Relaxed crystal structures

SnV7(BO3)8 (R-3), relaxed in r2SCAN+U:
{"group": "R-3", "cell": {"a": 9.312, "c": 14.69}, "sites": [["Sn", "3a", 0, 0, 0], ["V", "3b", 0, 0, 0.5], ["V", "9e", 0.5, 0, 0], ["V", "9d", 0.5, 0, 0.5], ["B", "6c", 0, 0, 0.2508], ["B", "18f", 0.4954, -0.0045, 0.2499], ["O", "18f", 0.8517, 0.0001, 0.2501], ["O", "18f", 0.35, -0.0007, 0.2504], ["O", "18f", 0.8552, 0.5, 0.2508], ["O", "18f", 0.3518, 0.5015, 0.2491]]}

CrVO4 (P41), relaxed in r2SCAN+U:
{"group": "P4_1", "cell": {"a": 6.445, "c": 5.775}, "sites": [["Cr", "4a", 0.2524, 0.7425, 0], ["V", "4a", 0.2289, 0.7222, 0.5164], ["O", "4a", 0.2529, 0.0502, 0.9917], ["O", "4a", 0.2513, 0.4416, 0.9833], ["O", "4a", 0.2491, 0.0679, 0.5195], ["O", "4a", 0.2483, 0.4473, 0.5084]]}
